Relaxed structures: P-3m1 NiTe2(0001) on Fm-3m ZrN(100)

5 cells of NiTe2(0001) on 6 of ZrN(100), with [1-100] along [011]; the film is strained by +1.0% and −2.8% in the plane and +1.5% along its normal. The learned potential PET-MAD placed the film on the substrate, for up to three pairs of terminations. DFT then relaxed up to 6 Å on each side of the interface, with the rest of the substrate held and the rest of the film rigid, and the same atoms of each slab alone.

The interface (36 N, 15 Ni, 30 Te and 36 Zr atoms), relaxed in r2SCAN+rVV10:
117
Lattice="-6.4773 0 0 -3.2387 -9.716 0 0 0 40.96" pbc="T T F"
N -9.712 -9.715 6.526
N -6.473 -9.715 6.526
N -6.473 -6.476 6.526
N -3.234 -6.476 6.526
N -6.473 -3.237 6.526
N -3.234 -3.237 6.526
Zr -8.095 -8.096 6.729
Zr -4.856 -8.096 6.729
Zr -8.095 -4.857 6.729
Zr -4.856 -4.857 6.729
Zr -4.856 -1.619 6.729
Zr -1.618 -1.619 6.729
N -8.095 -8.097 8.881
N -4.856 -8.097 8.881
Zr -6.478 -6.479 8.914
Zr -3.239 -6.479 8.914
N -8.095 -4.859 8.881
N -4.856 -4.859 8.881
Zr -6.478 -3.24 8.914
Zr -3.239 -3.24 8.914
N -4.856 -1.62 8.881
N -1.617 -1.62 8.881
Zr -3.239 -0.001 8.914
Zr -0.001 -0.001 8.914
Zr -8.097 -8.097 11.19
Zr -4.858 -8.097 11.19
N -6.477 -6.477 11.19
N -3.239 -6.477 11.19
Zr -4.858 -4.858 11.19
Zr -1.619 -4.858 11.19
N -6.477 -3.239 11.19
N -3.239 -3.239 11.19
Zr -4.858 -1.619 11.19
Zr -1.619 -1.619 11.19
N -3.239 0 11.19
N 0 0 11.19
N -8.097 -8.097 13.48
N -4.858 -8.097 13.48
Zr -6.477 -6.477 13.48
Zr -3.239 -6.477 13.48
N -4.858 -4.858 13.48
N -1.619 -4.858 13.48
Zr -6.477 -3.239 13.48
Zr -3.239 -3.239 13.48
N -4.858 -1.619 13.48
N -1.619 -1.619 13.48
Zr -3.239 0 13.48
Zr 0 0 13.48
Zr -8.096 -8.099 15.755
Zr -4.859 -8.096 15.752
N -6.476 -6.477 15.819
Zr -8.095 -4.857 15.752
Zr -4.859 -4.858 15.751
N -6.475 -3.238 15.82
Zr -4.858 -1.621 15.754
Zr -1.619 -1.616 15.754
N -6.476 0 15.845
N -3.238 0.001 15.842
N -3.238 -6.478 15.876
N -3.238 -3.238 15.874
N -8.083 -8.096 17.996
N -4.864 -8.091 17.997
N -8.069 -4.857 17.982
N -4.876 -4.858 17.985
N -4.862 -1.625 17.996
N -1.607 -1.618 17.998
Zr -3.237 -9.697 18.08
Zr -6.481 -6.485 18.057
Zr -3.236 -6.467 18.095
Zr -6.482 -3.231 18.057
Zr -3.236 -3.249 18.096
Zr -3.237 -0.019 18.08
Te -3.233 -4.839 20.934
Te -3.265 -8.786 21.002
Te -6.542 -6.769 21.028
Te -6.54 -2.921 21.027
Te -3.268 -0.901 21.005
Ni -4.356 -6.788 22.326
Ni -4.355 -2.902 22.329
Ni -7.588 -8.726 22.368
Ni -7.589 -4.844 22.355
Ni -1.111 -0.962 22.367
Te -5.41 -8.731 23.712
Te -8.674 -6.784 23.704
Te -5.404 -4.846 23.68
Te -2.193 -2.907 23.706
Te -5.412 -0.96 23.709
Te -3.144 -8.69 26.297
Te -6.382 -6.747 26.297
Te -3.144 -4.803 26.297
Te -6.383 -2.86 26.297
Te -3.144 -0.917 26.297
Ni -7.444 -8.688 27.622
Ni -4.205 -6.745 27.622
Ni -7.444 -4.802 27.622
Ni -4.205 -2.859 27.622
Ni -0.966 -0.915 27.622
Te -5.266 -8.689 28.943
Te -8.505 -6.745 28.943
Te -5.266 -4.802 28.943
Te -2.027 -2.859 28.943
Te -5.266 -0.916 28.943
Te -3.044 -8.694 31.701
Te -6.282 -6.751 31.701
Te -3.044 -4.808 31.701
Te -6.282 -2.865 31.701
Te -3.044 -0.921 31.701
Ni -7.333 -8.694 33.002
Ni -4.094 -6.751 33.002
Ni -7.333 -4.808 33.002
Ni -4.094 -2.865 33.002
Ni -0.855 -0.921 33.002
Te -5.148 -8.693 34.35
Te -8.386 -6.749 34.35
Te -5.148 -4.806 34.35
Te -1.909 -2.863 34.35
Te -5.148 -0.92 34.35

The strained slab of P-3m1 NiTe2(0001) alone (15 Ni and 30 Te atoms), relaxed in r2SCAN+rVV10:
45
Lattice="-6.4773 0 0 -3.2387 -9.716 0 0 0 26.88" pbc="T T F"
Te -3.288 -8.744 6.755
Te -6.527 -6.8 6.755
Te -3.288 -4.857 6.755
Te -6.527 -2.914 6.755
Te -3.288 -0.971 6.755
Ni -7.577 -8.741 8.092
Ni -4.338 -6.798 8.092
Ni -7.577 -4.854 8.092
Ni -4.338 -2.911 8.092
Ni -1.099 -0.968 8.092
Te -5.391 -8.743 9.395
Te -8.63 -6.8 9.395
Te -5.391 -4.857 9.395
Te -2.153 -2.913 9.395
Te -5.391 -0.97 9.395
Te -3.146 -8.722 12.118
Te -6.384 -6.779 12.118
Te -3.146 -4.835 12.118
Te -6.384 -2.892 12.118
Te -3.146 -0.949 12.118
Ni -7.446 -8.72 13.442
Ni -4.207 -6.777 13.442
Ni -7.446 -4.834 13.442
Ni -4.207 -2.891 13.442
Ni -0.968 -0.947 13.442
Te -5.268 -8.721 14.764
Te -8.506 -6.777 14.764
Te -5.268 -4.834 14.764
Te -2.029 -2.891 14.764
Te -5.268 -0.948 14.764
Te -3.046 -8.726 17.521
Te -6.284 -6.783 17.521
Te -3.046 -4.84 17.521
Te -6.284 -2.897 17.521
Te -3.046 -0.953 17.521
Ni -7.335 -8.726 18.823
Ni -4.096 -6.783 18.823
Ni -7.335 -4.84 18.823
Ni -4.096 -2.897 18.823
Ni -0.857 -0.953 18.823
Te -5.15 -8.725 20.171
Te -8.388 -6.781 20.171
Te -5.15 -4.838 20.171
Te -1.911 -2.895 20.171
Te -5.15 -0.952 20.171
